Relaxed point defects in Ba3Bi2Se6 (C2/m)

Each is one defect in a periodic cell, named by the atoms that it adds and removes. Nearby atoms may have rearranged, and its site needn't be the most stable one. Unless it was free, the lattice is the bulk crystal's, which may come from another functional.

One interstitial Bi atom (Ba18Bi13Se36, charge +3), loosely relaxed in r2SCAN+rVV10:
67
Lattice="7.4306 -6.5813 -0.0049 7.4306 6.5813 -0.0049 -1.0138 0 22.1559" pbc="T T T"
Se 7.473 2.195 0.022
Se 7.46 -2.18 0.133
Se 0.029 -0.012 0.142
Ba 5.276 -4.389 0.861
Ba 5.336 0.064 0.971
Ba 5.338 4.32 0.983
Se 3.216 -2.172 2.073
Se 10.642 -0.008 2.053
Se 3.137 2.197 2.154
Bi 8.766 -1.968 2.683
Bi 1.336 -0.199 2.691
Bi 8.704 2.203 2.988
Se 6.853 -4.398 3.657
Se 6.932 0.021 3.761
Se 6.936 4.367 3.773
Se 10.08 2.181 5.343
Ba 4.918 -2.197 5.433
Se 9.964 -2.086 5.425
Se 2.513 -0.098 5.438
Ba 12.366 0.006 5.438
Ba 4.999 2.196 5.381
Bi 8.535 -4.378 5.755
Se 6.353 -0.024 7.488
Se 6.348 4.419 7.512
Se 6.323 -4.384 7.694
Ba 8.611 2.2 8.073
Ba 8.577 -2.072 8.505
Ba 1.144 -0.105 8.521
Se 3.384 2.193 8.936
Se 3.432 -2.256 9.142
Se 10.844 0.063 9.185
Bi 5.099 0.042 9.9
Bi 5.096 4.345 9.921
Bi 4.962 -4.383 10.183
Se 6.979 2.184 11.005
Se 6.854 -2.099 11.187
Se 6.848 6.465 11.194
Bi 8.863 -4.382 12.203
Bi 8.862 -0.004 12.162
Bi 8.858 4.398 12.161
Se 10.662 -2.234 12.681
Se 3.238 0.033 12.661
Se 10.731 2.193 12.711
Ba 5.434 2.185 13.942
Ba 5.386 -2.15 14.091
Ba 12.812 -0.048 14.095
Se 7.695 -4.392 14.602
Se 7.759 0.005 14.598
Se 7.756 4.375 14.594
Se 3.87 2.195 16.633
Se 3.766 -2.232 16.718
Se 11.193 0.034 16.723
Ba 8.98 -2.224 16.893
Ba 1.553 0.025 16.897
Ba 8.886 2.191 16.899
Se 6.84 -4.392 18.317
Se 6.818 -0.042 18.256
Se 6.821 4.425 18.258
Bi 5.029 -2.194 19.04
Bi 12.461 -0.015 19.041
Bi 5.022 2.187 19.055
Se 10.596 -2.225 20.01
Se 3.161 0.016 20.007
Se 10.563 2.191 20.003
Ba 8.429 -0.004 21.014
Ba 8.427 4.397 21.019
Ba 8.454 -4.385 21.092

Se in place of one Ba atom (Ba17Bi12Se37, charge +2), relaxed in r2SCAN+rVV10:
66
Lattice="7.4306 -6.5813 -0.0049 7.4306 6.5813 -0.0049 -1.0138 0 22.1559" pbc="T T T"
Se 0.039 0.003 0.059
Se 7.216 1.866 0.147
Se 7.225 -1.878 0.154
Ba 5.365 -4.407 1.059
Ba 5.371 4.404 1.054
Se 6.152 -0.002 1.195
Se 10.643 0.008 2.053
Se 3.296 -2.183 2.202
Se 3.285 2.207 2.183
Bi 8.95 -2.366 3.048
Bi 1.334 0.01 3.091
Bi 8.961 2.402 3.055
Se 6.817 0.004 3.478
Se 6.984 -4.387 3.82
Se 6.986 4.4 3.825
Ba 12.365 0.004 5.33
Ba 4.784 2.231 5.343
Ba 4.784 -2.226 5.364
Se 9.958 -2.095 5.473
Se 2.538 0.005 5.493
Se 9.959 2.095 5.474
Se 6.195 0.007 7.425
Se 6.156 -4.388 7.549
Se 6.154 4.395 7.544
Ba 8.426 -2.197 8.191
Ba 1.006 0.004 8.206
Ba 8.427 2.209 8.19
Se 3.23 -2.197 9.27
Se 10.64 0 9.297
Se 3.226 2.198 9.269
Bi 4.968 0.004 9.926
Bi 4.975 -4.402 10
Bi 4.975 4.399 9.995
Se 6.907 -2.187 11.071
Se 14.32 -0.006 11.092
Se 6.907 2.18 11.067
Bi 8.854 -0.002 12.146
Bi 8.851 -4.385 12.153
Bi 8.853 4.382 12.155
Se 3.251 -0.005 12.702
Se 10.627 -2.205 12.811
Se 10.628 2.197 12.809
Ba 5.411 -2.197 13.974
Ba 12.796 -0.007 14.014
Ba 5.413 2.183 13.971
Se 7.692 -4.404 14.607
Se 7.703 -0.006 14.604
Se 7.692 4.39 14.609
Se 3.815 -2.171 16.656
Se 3.816 2.165 16.653
Ba 8.982 -2.192 16.833
Se 11.318 -0.002 16.761
Ba 8.982 2.183 16.84
Ba 1.467 -0.006 16.894
Se 6.867 -0.009 18.318
Se 6.909 -4.341 18.477
Se 6.913 4.324 18.495
Bi 5.001 -2.157 19.012
Bi 5.001 2.132 19.01
Bi 12.546 -0.013 19.15
Se 3.137 -0.009 19.98
Se 10.626 -2.224 20.067
Se 10.622 2.206 20.065
Ba 8.566 0 21.017
Ba 8.6 -4.442 21.2
Ba 8.607 4.447 21.219

Se in place of one Ba atom (Ba17Bi12Se37, charge -2), loosely relaxed in r2SCAN+rVV10:
66
Lattice="7.4306 -6.5813 -0.0049 7.4306 6.5813 -0.0049 -1.0138 0 22.1559" pbc="T T T"
Ba 5.428 -0.02 0.987
Ba 5.396 4.357 0.964
Ba 5.422 -4.402 1.054
Se 10.715 -0.029 2.04
Se 3.282 -2.174 2.135
Se 3.278 2.145 2.142
Bi 8.836 -2.183 3.047
Bi 8.841 2.147 3.04
Bi 1.382 -0.038 3.17
Se 6.979 4.284 3.705
Se 7.012 -4.349 3.834
Se 6.985 -0.021 3.787
Ba 4.834 2.15 5.243
Ba 4.816 -2.175 5.338
Se 10.101 -2.112 5.4
Se 10.105 2.046 5.389
Ba 12.59 -0.032 5.451
Se 2.477 0.042 5.642
Se 7.845 5.524 7.066
Se 6.24 0.044 7.526
Se 6.045 -4.266 7.565
Se 5.783 4.215 7.668
Ba 8.469 2.512 8.045
Ba 8.487 -2.332 8.09
Se 10.564 0.059 9.421
Se 3.25 -2.118 9.45
Se 3.225 2.251 9.514
Bi 5.029 0.051 9.942
Bi 4.97 -4.255 9.992
Bi 4.842 4.467 10.216
Se 7.004 -2.156 11.06
Se -0.384 0.017 11.079
Se 7.02 2.248 11.068
Bi 8.81 -4.441 12.114
Bi 8.819 4.511 12.102
Bi 8.895 0.104 12.156
Se 10.586 -2.144 12.969
Se 3.194 0.041 12.952
Se 10.606 2.222 12.973
Ba 5.395 -2.175 13.948
Ba 5.4 2.234 13.941
Ba 12.831 0.032 13.967
Se 7.66 -4.366 14.618
Se 7.641 0.028 14.613
Se 7.664 4.419 14.606
Se 3.888 -2.196 16.695
Se 11.299 0.014 16.713
Se 3.886 2.202 16.676
Ba 9.007 -2.188 16.769
Ba 1.586 0.007 16.779
Ba 8.999 2.207 16.766
Se 6.918 -0.008 18.316
Se 6.934 4.39 18.349
Se 6.931 -4.403 18.351
Bi 5.107 -2.214 19.105
Bi 12.538 -0.011 19.114
Bi 5.11 2.18 19.09
Se 10.625 -2.227 19.992
Se 3.208 -0.014 20.013
Se 10.648 2.194 20.038
Ba 8.496 -4.409 21.141
Ba 8.505 -0.011 21.091
Ba 8.5 4.385 21.144
Se 6.444 -2.211 22.111
Se 6.431 2.171 22.068
Se 6.423 6.569 22.119

Se in place of one Ba atom (Ba17Bi12Se37, charge +1, atomic moments summing to 0.6 μB), loosely relaxed in r2SCAN+rVV10:
66
Lattice="7.4306 -6.5813 -0.0049 7.4306 6.5813 -0.0049 -1.0138 0 22.1559" pbc="T T T"
Se 7.427 -6.579 0.049
Se 7.366 -2.135 0.059
Se 7.366 2.136 0.053
Ba 5.344 -4.386 1.057
Se 6.447 -0.002 1.119
Ba 5.349 4.384 1.054
Se 10.639 0.008 2.105
Se 3.248 -2.187 2.205
Se 3.247 2.203 2.194
Bi 8.915 -2.369 3.033
Bi 8.917 2.395 3.035
Bi 1.316 0.009 3.073
Se 6.783 -0.007 3.488
Se 6.951 -4.402 3.833
Se 6.952 4.412 3.835
Ba 4.79 -2.212 5.306
Ba 12.308 0.003 5.311
Ba 4.792 2.214 5.287
Se 9.955 -2.143 5.474
Se 2.529 0.004 5.486
Se 9.953 2.14 5.475
Se 6.182 0.007 7.442
Se 6.146 -4.384 7.544
Se 6.144 4.391 7.541
Ba 8.427 -2.197 8.175
Ba 0.999 0.004 8.184
Ba 8.428 2.208 8.175
Se 3.218 -2.194 9.289
Se 10.636 0.001 9.304
Se 3.214 2.195 9.291
Bi 4.969 0.004 9.927
Bi 4.974 -4.396 9.994
Bi 4.975 4.397 9.991
Se 6.907 -2.187 11.075
Se 14.32 -0.004 11.095
Se 6.906 2.18 11.071
Bi 8.85 -4.385 12.165
Bi 8.852 -0.002 12.164
Bi 8.85 4.383 12.165
Se 3.239 -0.005 12.732
Se 10.628 -2.202 12.816
Se 10.63 2.195 12.814
Ba 5.404 -2.198 13.991
Ba 12.799 -0.007 14.042
Ba 5.405 2.184 13.989
Se 7.692 -4.398 14.616
Se 7.697 -0.007 14.618
Se 7.692 4.386 14.616
Se 3.83 -2.201 16.665
Se 3.832 2.197 16.664
Se 11.292 0 16.757
Ba 8.974 -2.194 16.886
Ba 1.518 -0.004 16.907
Ba 8.973 2.186 16.889
Se 6.869 -0.006 18.346
Se 6.911 -4.372 18.449
Se 6.91 4.362 18.451
Bi 5.013 -2.174 19.049
Bi 5.013 2.151 19.05
Bi 12.537 -0.011 19.154
Se 3.163 -0.009 19.947
Se 10.604 -2.212 20.058
Se 10.601 2.197 20.055
Ba 8.512 0.001 21.093
Ba 8.584 -4.46 21.204
Ba 8.584 4.463 21.208

Se in place of one Ba atom (Ba17Bi12Se37, charge -1, atomic moments summing to 0.6 μB), loosely relaxed in r2SCAN+rVV10:
66
Lattice="7.4306 -6.5813 -0.0049 7.4306 6.5813 -0.0049 -1.0138 0 22.1559" pbc="T T T"
Se 7.444 6.549 0.063
Ba 5.384 -4.399 1.022
Ba 5.411 -0.043 0.992
Ba 5.363 4.333 1.007
Se 10.698 -0.022 2.091
Se 3.243 -2.188 2.167
Se 3.236 2.092 2.16
Bi 8.777 -2.194 3.032
Bi 1.291 -0.042 3.044
Bi 8.8 2.154 3.05
Se 6.966 -4.374 3.805
Se 6.949 -0.051 3.798
Se 6.935 4.273 3.777
Ba 12.411 -0.015 5.344
Ba 4.797 2.117 5.276
Ba 4.855 -2.218 5.394
Se 10.032 -2.19 5.393
Se 10.018 2.109 5.443
Se 2.409 -0.08 5.603
Se 7.83 5.846 7.024
Se 6.267 0.073 7.525
Se 6.126 -4.35 7.559
Se 5.827 4.295 7.558
Ba 8.484 -2.281 8.114
Ba 8.436 2.57 8.116
Se 3.312 -2.124 9.367
Se 10.579 0.072 9.38
Se 3.267 2.272 9.418
Bi 5.046 0.056 9.946
Bi 5.008 -4.274 9.976
Bi 4.827 4.473 10.189
Se 7.01 -2.156 11.059
Se -0.352 0.024 11.071
Se 7.015 2.247 11.093
Bi 8.84 -4.453 12.082
Bi 8.923 0.117 12.149
Bi 8.864 4.504 12.117
Se 10.703 -2.132 12.834
Se 3.26 0.042 12.88
Se 10.659 2.225 12.928
Ba 5.444 -2.172 13.958
Ba 12.889 0.051 13.98
Ba 5.437 2.23 13.998
Se 7.745 -4.357 14.601
Se 7.712 0.021 14.618
Se 7.723 4.426 14.609
Se 3.913 -2.193 16.69
Se 11.311 -0.019 16.708
Se 3.882 2.216 16.706
Ba 8.988 -2.193 16.841
Ba 1.604 0.003 16.828
Ba 9.029 2.204 16.806
Se 6.914 0.004 18.341
Se 6.918 -4.42 18.356
Se 6.924 4.379 18.356
Bi 5.103 -2.21 19.111
Bi 12.52 -0.025 19.098
Bi 5.104 2.181 19.109
Se 10.615 -2.226 20.033
Se 3.198 -0.03 20.026
Se 10.63 2.186 20.027
Ba 8.483 -4.426 21.142
Ba 8.488 -0.013 21.121
Ba 8.483 4.37 21.148
Se 6.434 -2.227 22.118
Se 6.425 2.171 22.135

Se in place of one Bi atom (Ba18Bi11Se37, charge +1), loosely relaxed in r2SCAN+rVV10:
66
Lattice="7.4306 -6.5813 -0.0049 7.4306 6.5813 -0.0049 -1.0138 0 22.1559" pbc="T T T"
Se 7.454 -2.177 0.082
Se 0.069 0.012 0.068
Se 7.457 2.185 0.078
Ba 5.415 -4.41 0.968
Ba 5.427 4.426 0.957
Ba 5.344 0.007 1.053
Se 3.274 -2.251 2.186
Se 10.659 0.005 2.164
Se 3.299 2.297 2.187
Bi 8.859 -2.2 2.981
Bi 8.856 2.15 2.979
Se 1.235 -0.031 3.227
Se 7.148 -4.712 3.77
Se 6.959 0.014 3.825
Se 7.141 4.714 3.772
Ba 4.881 -2.21 5.236
Se 2.505 -0.015 5.267
Ba 4.859 2.206 5.261
Ba 12.161 0.002 5.406
Se 9.953 -2.253 5.466
Se 9.96 2.26 5.459
Se 6.175 -4.367 7.49
Se 6.068 -0.004 7.495
Se 6.177 4.373 7.487
Ba 0.995 0.002 8.107
Ba 8.415 -2.159 8.162
Ba 8.414 2.159 8.15
Se 10.673 -0.003 9.21
Se 3.192 2.184 9.238
Se 3.184 -2.192 9.251
Bi 4.966 -4.373 9.947
Bi 4.968 4.372 9.945
Bi 4.934 -0.004 9.979
Se 14.327 -0.008 11.024
Se 6.875 -2.202 11.069
Se 6.878 2.185 11.065
Bi 8.84 -4.394 12.14
Bi 8.847 -0.002 12.142
Bi 8.84 4.386 12.141
Se 10.653 -2.198 12.726
Se 10.651 2.186 12.733
Se 3.198 -0.006 12.78
Ba 5.387 -2.201 14.026
Ba 12.825 -0.008 14.002
Ba 5.388 2.186 14.021
Se 7.707 -4.39 14.596
Se 7.715 -0.007 14.59
Se 7.705 4.378 14.597
Se 3.853 -2.189 16.726
Se 11.306 0.007 16.716
Se 3.855 2.193 16.722
Ba 8.998 -2.19 16.891
Ba 1.549 0.001 16.907
Ba 8.993 2.192 16.893
Se 6.882 0 18.328
Se 6.908 -4.376 18.372
Se 6.905 4.382 18.369
Bi 5.07 -2.2 19.125
Bi 12.536 -0.007 19.122
Bi 5.071 2.181 19.123
Se 10.623 -2.185 20.041
Se 10.622 2.182 20.044
Se 3.192 0 20.051
Ba 8.451 0.006 21.109
Ba 8.494 -4.374 21.177
Ba 8.492 4.391 21.173

Ba in place of one Se atom (Ba19Bi12Se35, charge +2), loosely relaxed in r2SCAN+rVV10:
66
Lattice="7.4306 -6.5813 -0.0049 7.4306 6.5813 -0.0049 -1.0138 0 22.1559" pbc="T T T"
Se 7.419 -5.654 0.013
Se 7.42 -1.281 -0.001
Se 7.42 3.102 -0.001
Ba 5.378 -3.457 1.004
Ba 5.387 0.9 1.007
Ba 12.85 -1.278 1.062
Se 3.142 -1.259 2.011
Se 10.634 -3.452 2.107
Se 10.615 0.906 2.052
Bi 1.353 0.98 3.038
Bi 8.772 3.071 3.017
Bi 8.755 -1.261 3.105
Se 6.951 -3.472 3.89
Se 6.953 0.943 3.881
Se 7.018 5.296 3.925
Ba 4.753 -1.259 4.908
Ba 12.21 0.881 4.998
Ba 4.801 3.16 5.097
Se 2.524 1.022 5.503
Se 9.973 3.027 5.473
Se 9.88 -1.27 5.578
Ba 8.505 5.293 7.164
Ba 8.289 -3.45 7.634
Se 6.119 -1.186 7.675
Ba 8.464 0.944 7.717
Se 6.207 -5.814 7.78
Se 6.233 3.221 7.892
Se 10.541 -1.009 9.315
Se 2.92 0.295 9.356
Bi 3.999 2.88 9.442
Se 10.502 3.215 9.407
Bi 12.173 1.127 10.01
Bi 5.132 -1.284 10.185
Se 7.072 -3.46 11.033
Se 7.009 0.784 11.108
Ba 6.682 3.979 11.094
Bi 8.865 -1.293 12.008
Bi 1.839 1.14 12.148
Bi 9.66 2.903 12.434
Se 3.544 3.237 12.762
Se 3.394 -1.159 12.877
Se 10.969 0.528 12.891
Se 0.214 0.738 14.278
Se 7.615 3.25 14.254
Ba 5.525 -3.493 14.466
Se 7.757 -1.285 14.479
Ba 5.459 0.893 14.495
Ba 5.323 5.294 15.009
Se 3.949 -1.306 16.569
Se 11.299 1.014 16.677
Se 3.855 3.006 16.665
Ba 1.6 0.856 17.094
Ba 9.017 3.146 17.075
Ba 9.072 -1.289 17.253
Se 6.858 0.928 18.239
Se 6.803 5.3 18.224
Se 6.871 -3.495 18.265
Bi 5.058 -1.291 19.042
Bi 12.474 0.964 19.133
Bi 5.04 3.054 19.12
Se 3.19 -3.462 20.059
Se 10.675 -1.288 20.143
Se 3.198 0.892 20.063
Ba 0.968 -1.272 21.086
Ba 8.429 0.904 21.124
Ba 8.439 -3.464 21.154

Ba in place of one Se atom (Ba19Bi12Se35, charge +4), relaxed in r2SCAN+rVV10:
66
Lattice="7.4306 -6.5813 -0.0049 7.4306 6.5813 -0.0049 -1.0138 0 22.1559" pbc="T T T"
Se 7.349 -2.245 0.115
Se 7.433 2.236 0.223
Ba 5.32 -0.005 1.032
Ba 5.168 4.32 0.973
Ba 5.171 -4.315 1.117
Se 3.012 2.132 1.972
Se 10.536 -0.027 2.225
Se 3.084 -2.065 2.278
Bi 1.055 0.156 2.309
Bi 8.721 -2.176 2.99
Bi 8.659 2.204 2.982
Se 6.775 4.42 3.707
Se 6.928 -4.647 3.823
Se 6.887 0.017 3.85
Se 9.984 -2.586 5.402
Ba 12.025 -0.048 5.424
Se 10.033 2.528 5.502
Ba 5.523 -2.409 5.585
Ba 1.574 -1.037 5.576
Ba 5.315 2.331 5.673
Se 6.83 -4.713 7.536
Se 6.792 0.034 7.502
Se 6.811 4.547 7.691
Ba 8.817 -2.287 8.326
Se 3.683 -1.94 8.378
Ba 8.899 2.227 8.528
Se 3.753 2.164 8.746
Se 11.071 -0.106 8.815
Ba 1.415 0.052 9.344
Bi 5.273 -4.48 9.736
Bi 5.306 -0.036 9.747
Bi 5.188 4.387 9.931
Se 6.912 -2.29 11.058
Se 6.899 2.151 11.157
Se 13.968 0.17 11.374
Bi 8.807 -0.014 12.169
Bi 8.799 -4.272 12.3
Bi 8.772 4.241 12.332
Se 3.148 -0.052 12.434
Se 10.722 -2.178 12.535
Se 10.65 2.192 12.49
Ba 5.299 -2.181 13.938
Ba 5.265 2.112 13.997
Ba 12.684 0.016 14.302
Se 7.687 -0.017 14.576
Se 7.657 -4.356 14.674
Se 7.591 4.345 14.689
Se 3.761 -2.246 16.653
Se 3.741 2.273 16.705
Se 10.963 0.008 16.803
Ba 8.772 -2.208 16.982
Ba 1.533 -0.009 16.961
Ba 8.79 2.237 17.015
Se 6.668 -4.456 18.196
Se 6.718 0.013 18.349
Se 6.73 4.456 18.351
Bi 4.908 -2.202 19.081
Bi 12.298 0.013 19.071
Bi 4.929 2.21 19.088
Se 10.459 -2.196 20.045
Se 3.073 -0.005 20.051
Se 10.479 2.207 20.105
Ba 8.299 -4.353 20.955
Ba 8.375 4.39 21.123
Ba 8.311 -0.006 21.152
Se 13.63 0.034 22.085

Ba in place of one Se atom (Ba19Bi12Se35, charge -2), loosely relaxed in r2SCAN+rVV10:
66
Lattice="7.4306 -6.5813 -0.0049 7.4306 6.5813 -0.0049 -1.0138 0 22.1559" pbc="T T T"
Se 14.746 -0.012 0.093
Ba 5.35 -0.016 0.808
Ba 5.285 4.315 1.004
Ba 5.294 -4.347 1.071
Se 3.174 -2.105 2.021
Se 10.605 -0.024 1.961
Se 3.194 2.117 2.044
Bi 8.73 2.195 2.909
Bi 8.749 -2.222 2.993
Bi 1.303 0.016 3.073
Se 6.906 -0.014 3.608
Se 6.931 4.358 3.7
Se 6.928 -4.367 3.79
Ba 4.814 -2.116 5.236
Ba 4.874 2.151 5.214
Se 9.99 2.176 5.249
Ba 12.245 -0.072 5.298
Se 9.919 -2.247 5.403
Se 2.467 0.023 5.501
Se 6.326 4.17 7.231
Se 5.909 -4.286 7.321
Se 6.059 0.119 7.49
Ba 0.589 0.064 8.033
Ba 8.247 -2.169 8.163
Ba 8.813 2.203 8.184
Se 10.775 -0.388 9.125
Se 2.751 -1.67 9.535
Bi 12.268 1.891 9.863
Bi 5.522 4.229 9.893
Bi 4.813 0.142 9.967
Se 9.342 -4.47 10.164
Se 6.516 -1.829 10.838
Se 7.348 2.063 11.003
Bi 9.182 -0.414 12.047
Ba -0.067 0.194 11.955
Bi 9.467 3.922 12.227
Bi 9.749 -3.407 12.643
Se 11.882 -1.403 12.771
Se 11.173 1.969 12.896
Se 3.241 -0.163 13.098
Ba 5.605 2.166 13.659
Ba 5.615 -2.153 13.864
Se 7.748 -4.462 14.511
Se 7.96 -0.057 14.545
Se 7.733 4.463 14.528
Ba 12.869 0.041 15.468
Ba 2.103 -0.052 16.394
Se 3.977 2.531 16.454
Se 3.953 -2.619 16.575
Ba 8.62 2.313 16.767
Ba 8.668 -2.372 16.892
Se 10.579 -0.004 17.382
Se 6.684 -0.026 18.215
Se 6.739 -4.683 18.295
Se 6.72 4.637 18.27
Bi 4.977 2.238 18.979
Bi 4.967 -2.277 19.056
Bi 12.343 -0.024 19.433
Se 3.096 -0.018 19.778
Se 10.496 -2.408 20.117
Se 10.522 2.347 20.185
Ba 8.426 -0.01 20.928
Ba 8.334 -4.483 21.101
Ba 8.338 4.458 21.068
Se 6.345 2.19 21.932
Se 6.376 -2.217 22.013

Ba in place of one Se atom (Ba19Bi12Se35, charge +3, atomic moments summing to 0.6 μB), relaxed in r2SCAN+rVV10:
66
Lattice="7.4306 -6.5813 -0.0049 7.4306 6.5813 -0.0049 -1.0138 0 22.1559" pbc="T T T"
Se 7.413 -1.28 0.041
Se 7.407 3.099 0.007
Se 7.403 -5.662 0.076
Ba 5.346 -3.458 0.99
Ba 5.363 0.914 0.989
Ba 12.833 -1.305 1.087
Se 3.115 -1.255 1.992
Se 10.581 0.903 2.01
Se 10.615 -3.47 2.126
Bi 1.358 0.937 3.011
Bi 8.723 3.063 3.005
Bi 8.762 -1.246 3.058
Se 6.933 -3.464 3.869
Se 6.935 0.927 3.864
Se 7.005 5.277 3.963
Ba 4.696 -1.273 4.871
Ba 12.166 0.892 4.913
Ba 4.826 3.12 5.147
Se 9.925 -1.248 5.55
Se 2.52 0.96 5.51
Se 9.914 3.019 5.478
Ba 8.079 -3.427 7.1
Ba 8.493 5.249 7.24
Se 6.086 -1.069 7.618
Se 13.597 0.725 7.696
Ba 8.534 0.911 7.792
Se 6.168 3.137 8.092
Bi 3.629 2.878 9.105
Se 10.576 3.182 9.335
Se 10.723 -0.844 9.537
Se 3.004 0.153 9.482
Bi 12.358 1.258 10.012
Bi 5.263 -1.283 10.184
Se 7.931 -3.496 10.553
Se 7.037 0.735 11.162
Ba 6.25 4.004 11.221
Bi 9.023 -1.193 12.068
Bi 1.967 1.263 12.136
Bi 9.59 3 12.264
Se 3.673 -1.45 12.929
Se 3.685 3.285 12.931
Se 11.047 0.881 13.001
Se 7.565 -5.844 14.046
Se 7.619 3.295 14.228
Se 7.805 -1.44 14.492
Ba 5.565 0.839 14.597
Ba 5.464 -3.509 14.817
Ba 12.743 -1.259 15.088
Se 3.87 -1.267 16.638
Se 3.855 3 16.681
Se 11.226 0.965 16.782
Ba 1.533 0.894 16.976
Ba 8.965 3.138 17.089
Ba 9.043 -1.326 17.301
Se 6.815 0.908 18.208
Se 6.775 5.327 18.214
Se 6.812 -3.514 18.27
Bi 4.995 -1.275 19.094
Bi 4.998 3.037 19.142
Bi 12.432 0.941 19.21
Se 3.148 0.899 20.04
Se 3.153 -3.452 20.084
Se 10.653 -1.316 20.184
Ba 0.924 -1.266 21.08
Ba 8.391 0.905 21.103
Ba 8.401 -3.479 21.171

Ba in place of one Se atom (Ba19Bi12Se35, charge -1, atomic moments summing to 0.6 μB), relaxed in r2SCAN+rVV10:
66
Lattice="7.4306 -6.5813 -0.0049 7.4306 6.5813 -0.0049 -1.0138 0 22.1559" pbc="T T T"
Se 14.753 -0.018 0.089
Ba 5.36 -0.024 0.839
Ba 5.295 4.31 1.02
Ba 5.31 -4.345 1.063
Se 3.18 -2.127 2.034
Se 10.621 -0.018 1.986
Se 3.194 2.112 2.039
Bi 8.741 2.188 2.926
Bi 8.742 -2.226 2.983
Bi 1.304 0.001 3.029
Se 6.917 -0.027 3.635
Se 6.942 4.354 3.719
Se 6.936 -4.377 3.779
Ba 4.828 -2.169 5.236
Ba 12.216 -0.054 5.214
Ba 4.864 2.149 5.153
Se 9.96 2.186 5.294
Se 9.924 -2.259 5.387
Se 2.529 0.009 5.427
Se 6.044 -4.39 7.311
Se 6.138 4.26 7.263
Se 6.037 0.044 7.455
Ba 0.771 -0.063 7.968
Ba 8.326 -2.22 8.142
Ba 8.477 2.165 8.076
Se 10.605 -0.134 9.14
Se 2.964 -2.001 9.358
Bi 4.919 -4.671 9.787
Bi 5.311 4.455 9.893
Bi 4.864 0.092 9.972
Se 1.872 1.994 10.178
Se 6.607 -1.823 10.859
Se 6.97 2.16 10.898
Bi 9.102 -0.433 12.102
Ba -0.095 0.189 12.102
Bi 9.492 4.016 12.077
Bi 9.777 -3.425 12.603
Se 11.054 1.999 12.795
Se 11.837 -1.311 12.887
Se 3.284 -0.183 12.953
Ba 5.628 2.218 13.771
Ba 5.576 -2.193 13.88
Se 7.811 -4.402 14.513
Se 7.826 4.458 14.515
Se 7.898 -0.067 14.571
Ba 13.008 -0.011 15.617
Ba 2.113 -0.03 16.486
Se 3.965 2.549 16.492
Se 3.979 -2.582 16.594
Ba 8.668 2.33 16.807
Ba 8.668 -2.349 16.945
Se 10.59 0.002 17.368
Se 6.703 0.004 18.237
Se 6.775 -4.695 18.307
Se 6.751 4.635 18.292
Bi 5.002 2.248 19.021
Bi 4.999 -2.256 19.088
Bi 12.339 -0.015 19.452
Se 3.128 -0.027 19.801
Se 10.508 -2.392 20.133
Se 10.544 2.351 20.176
Ba 8.44 -0.001 20.959
Ba 8.358 -4.489 21.109
Ba 8.356 4.452 21.087
Se 6.346 2.189 21.943
Se 6.388 -2.218 22.008

Ba in place of one Bi atom (Ba19Bi11Se36, charge -1), relaxed in r2SCAN+rVV10:
66
Lattice="7.4306 -6.5813 -0.0049 7.4306 6.5813 -0.0049 -1.0138 0 22.1559" pbc="T T T"
Ba 5.381 -0.001 0.929
Ba 5.395 -4.382 1.011
Ba 5.396 4.377 1.007
Se 3.26 -2.161 2.085
Se 10.696 0.004 2.079
Se 3.263 2.178 2.096
Bi 8.8 -2.182 3.001
Bi 1.366 0.006 3.028
Bi 8.8 2.201 2.992
Se 6.994 0.007 3.651
Se 6.983 -4.377 3.795
Se 6.98 4.377 3.791
Ba 4.913 -2.158 5.255
Ba 12.307 0 5.252
Ba 4.893 2.163 5.26
Se 10.022 -2.205 5.401
Se 2.555 -0.01 5.448
Se 10.04 2.211 5.382
Se 6.186 0.002 7.35
Se 6.103 -4.406 7.544
Se 6.113 4.418 7.532
Ba 8.378 2.146 8.022
Ba 8.368 -2.138 8.053
Ba 1.01 0.009 8.162
Se 10.584 0.003 9.338
Se 3.018 -2.389 9.413
Se 3.034 2.397 9.381
Bi 4.908 -4.401 9.995
Bi 4.918 4.395 9.979
Ba 4.96 0.007 10.188
Se 6.984 -2.341 11.138
Se -0.443 0.009 11.115
Se 6.991 2.346 11.104
Bi 8.854 -4.384 12.183
Bi 8.896 -0.01 12.179
Bi 8.868 4.376 12.173
Se 10.636 -2.147 12.893
Se 10.634 2.147 12.9
Se 3.211 0.002 13.017
Ba 12.868 -0.005 14.02
Ba 5.4 2.221 14.032
Ba 5.39 -2.227 14.054
Se 7.665 -0.005 14.61
Se 7.678 -4.373 14.661
Se 7.681 4.369 14.655
Se 3.846 -2.216 16.735
Se 11.285 0.007 16.708
Se 3.857 2.216 16.72
Ba 1.584 0 16.815
Ba 8.981 2.187 16.848
Ba 8.99 -2.188 16.85
Se 6.897 -4.397 18.344
Se 6.89 -0.004 18.335
Se 6.894 4.395 18.341
Bi 5.089 -2.215 19.13
Bi 12.515 -0.008 19.113
Bi 5.089 2.198 19.123
Se 10.618 -2.204 20.027
Se 3.177 -0.005 19.985
Se 10.619 2.189 20.031
Ba 8.481 -4.396 21.123
Ba 8.483 0.001 21.118
Ba 8.48 4.4 21.117
Se 6.429 -2.203 22.109
Se -1.01 0 22.146
Se 6.429 2.203 22.103
